Relaxed crystal structures

Rb2U3O8(IO3)4 (P-1), relaxed in r2SCAN:
{"group": "P-1", "cell": {"a": 7.079, "b": 8.012, "c": 9.163, "alpha": 91.17, "beta": 104.8, "gamma": 91.85}, "sites": [["Rb", "2i", 0.2449, 0.593, 0.8482], ["U", "1a", 0, 0, 0], ["U", "2i", 0.4508, 0.0798, 0.8063], ["I", "2i", 0.1227, 0.8014, 0.3784], ["I", "2i", 0.2981, 0.3496, 0.4397], ["O", "2i", 0.0491, 0.2131, 0.0686], ["O", "2i", 0.0493, 0.2847, 0.4438], ["O", "2i", 0.1092, 0.1092, 0.7146], ["O", "2i", 0.099, 0.6009, 0.2854], ["O", "2i", 0.2278, 0.9147, 0.2391], ["O", "2i", 0.3089, 0.9845, 0.9858], ["O", "2i", 0.3506, 0.5228, 0.5746], ["O", "2i", 0.426, 0.87, 0.7267], ["O", "2i", 0.4309, 0.1882, 0.5581], ["O", "2i", 0.4724, 0.2932, 0.8782]]}

Rb2UTiO6 (R3m), relaxed in r2SCAN:
{"group": "R3m", "cell": {"a": 5.82, "c": 14.261}, "sites": [["Rb", "3a", 0, 0, 0.255], ["Rb", "3a", 0, 0, 0.7552], ["U", "3a", 0, 0, 0.0057], ["Ti", "3a", 0, 0, 0.5098], ["O", "9b", 0.1687, 0.8313, 0.0879], ["O", "9b", 0.8274, 0.1726, 0.9174]]}

Rb2UTiO6 (P4mm), relaxed in r2SCAN:
{"group": "P4mm", "cell": {"a": 5.752, "c": 4.393}, "sites": [["Rb", "2c", 0.5, 0, 0.54], ["U", "1a", 0, 0, 0.0305], ["Ti", "1b", 0.5, 0.5, 0.0895], ["O", "4d", 0.2529, 0.2529, 0.0267], ["O", "1a", 0, 0, 0.5274], ["O", "1b", 0.5, 0.5, 0.4755]]}

Rb2UZrO6 (P4mm), relaxed in r2SCAN:
{"group": "P4mm", "cell": {"a": 5.963, "c": 4.275}, "sites": [["Rb", "2c", 0.5, 0, 0.512], ["U", "1a", 0, 0, 0.0077], ["Zr", "1b", 0.5, 0.5, 0.0291], ["O", "4d", 0.2449, 0.2449, 0.0063], ["O", "1a", 0, 0, 0.5072], ["O", "1b", 0.5, 0.5, 0.496]]}

Rb2UHfO6 (P4/mmm), relaxed in r2SCAN:
{"group": "P4/mmm", "cell": {"a": 5.943, "c": 4.24}, "sites": [["Rb", "2e", 0, 0.5, 0.5], ["U", "1a", 0, 0, 0], ["Hf", "1c", 0.5, 0.5, 0], ["O", "1b", 0, 0, 0.5], ["O", "1d", 0.5, 0.5, 0.5], ["O", "4j", 0.2462, 0.2462, 0]]}

Rb2UTiO6 (Amm2), relaxed in r2SCAN:
{"group": "Amm2", "cell": {"a": 8.101, "b": 6.035, "c": 6.105}, "sites": [["Rb", "4c", 0.2708, 0, 0.505], ["U", "2a", 0, 0, -0.0049], ["Ti", "2b", 0.5, 0, 0.044], ["O", "4c", 0.2446, 0, 0.99], ["O", "4d", 0, 0.2484, 0.2456], ["O", "4e", 0.5, 0.2265, 0.2233]]}

Rb2UTiO6 (P4/nmm), relaxed in r2SCAN:
{"group": "P4/nmm", "origin": 1, "cell": {"a": 8.138, "c": 4.39}, "sites": [["Rb", "4e", 0.25, 0.25, 0.5], ["U", "2a", 0, 0, 0], ["Ti", "2c", 0, 0.5, 0.0541], ["O", "8i", 0, 0.2528, -0.0073], ["O", "2b", 0, 0, 0.5], ["O", "2c", 0, 0.5, 0.4405]]}

Rb2UTiO6 (R3m), relaxed in r2SCANh:
{"group": "R3m", "cell": {"a": 5.804, "c": 14.216}, "sites": [["Rb", "3a", 0, 0, 0.255], ["Rb", "3a", 0, 0, 0.7552], ["U", "3a", 0, 0, 0.0059], ["Ti", "3a", 0, 0, 0.5108], ["O", "9b", 0.168, 0.832, 0.0873], ["O", "9b", 0.8271, 0.1729, 0.9171]]}

Rb3UTaO7 (Cmcm), relaxed in r2SCAN:
{"group": "Cmcm", "cell": {"a": 5.907, "b": 22.793, "c": 5.91}, "sites": [["Rb", "4c", 0, 0.75, 0.25], ["Rb", "4c", 0, 0.941, 0.25], ["Rb", "4c", 0, 0.559, 0.25], ["U", "4c", 0, 0.3417, 0.25], ["Ta", "4c", 0, 0.1474, 0.25], ["O", "4c", 0, 0.257, 0.25], ["O", "4c", 0, 0.4261, 0.25], ["O", "4c", 0, 0.0674, 0.25], ["O", "16h", 0.2627, 0.3427, 0.9869]]}

RbUO3Cl (P21/m), relaxed in r2SCAN:
{"group": "P2_1/m", "cell": {"a": 8.637, "b": 4.121, "c": 7.401, "beta": 104.65}, "sites": [["Rb", "2e", 0.2488, 0.75, 0.6429], ["U", "2e", 0.1748, 0.25, 0.1188], ["Cl", "2e", 0.4195, 0.75, 0.2801], ["O", "2e", 0.9155, 0.25, 0.9484], ["O", "2e", 0.1176, 0.25, 0.3406], ["O", "2e", 0.246, 0.25, 0.9084]]}
